Relaxed surfaces of MgPdBi (F-43m)

Miller indices refer to the conventional cell with roughly a = 6.5 Å. A slab's termination, or an adsorbate's site, needn't be the most stable one. Unless it was free, the lattice is the bulk crystal's, which may come from another functional.

A (110) slab (4 Bi, 4 Mg and 4 Pd atoms), relaxed in RPBE:
12
Lattice="4.6588 0 0 0 6.5885 0 0 0 21.4481" pbc="T T F"
Bi 0 3.291 7.063
Pd 2.329 1.708 7.394
Mg 0 0.191 7.548
Mg 2.329 3.241 9.548
Pd 0 4.815 9.477
Bi 2.329 6.517 9.609
Bi 0 3.223 11.84
Mg 0 6.536 11.9
Pd 2.329 1.521 11.971
Mg 2.329 3.485 13.9
Pd 0 5.002 14.055
Bi 2.329 6.586 14.386

A (110) slab with H added as an adsorbate (8 Bi, 1 H, 8 Mg and 8 Pd atoms), relaxed in RPBE with the first 12 atoms held:
25
Lattice="4.6588 6.5885 0 -4.6588 6.5885 0 0 0 21.4481" pbc="T T F"
Bi 0 3.291 5.813
Bi 0 9.88 5.813
Pd -2.329 8.296 6.144
Pd 2.329 8.296 6.144
Mg 0 0.191 6.298
Mg 0 6.779 6.298
Pd 0 4.815 8.227
Pd 0 11.404 8.227
Mg -2.329 9.83 8.298
Mg 2.329 9.83 8.298
Bi -2.329 6.517 8.359
Bi 2.329 6.517 8.359
Bi -0.026 3.227 10.559
Bi -0.015 9.809 10.602
Mg 0.005 13.138 10.633
Mg 0 6.477 10.739
Pd -2.323 8.14 10.691
Pd 2.323 8.117 10.696
Mg -2.351 3.369 12.742
Mg 2.291 3.405 12.751
Pd -0.025 11.595 12.775
Pd -0.055 4.803 12.992
Bi -2.266 6.527 13.056
Bi 2.297 6.589 13.089
H 0.657 3.515 13.853

A (110) slab with H added as an adsorbate (8 Bi, 1 H, 8 Mg and 8 Pd atoms), relaxed in RPBE with the first 12 atoms held:
25
Lattice="4.6588 6.5885 0 -4.6588 6.5885 0 0 0 21.4481" pbc="T T F"
Bi 0 3.291 5.813
Bi 0 9.88 5.813
Pd -2.329 8.296 6.144
Pd 2.329 8.296 6.144
Mg 0 0.191 6.298
Mg 0 6.779 6.298
Pd 0 4.815 8.227
Pd 0 11.404 8.227
Mg -2.329 9.83 8.298
Mg 2.329 9.83 8.298
Bi -2.329 6.517 8.359
Bi 2.329 6.517 8.359
Bi 0 3.217 10.523
Bi 0 9.798 10.616
Mg 0 6.487 10.728
Pd -2.328 8.125 10.695
Pd 2.328 8.125 10.695
Mg 0 13.116 10.666
Mg -2.241 3.328 12.797
Mg 2.241 3.328 12.797
Pd 0 11.538 12.803
Pd 0 4.796 12.953
Bi -2.287 6.534 13.07
Bi 2.287 6.534 13.07
H 0 3.259 13.638
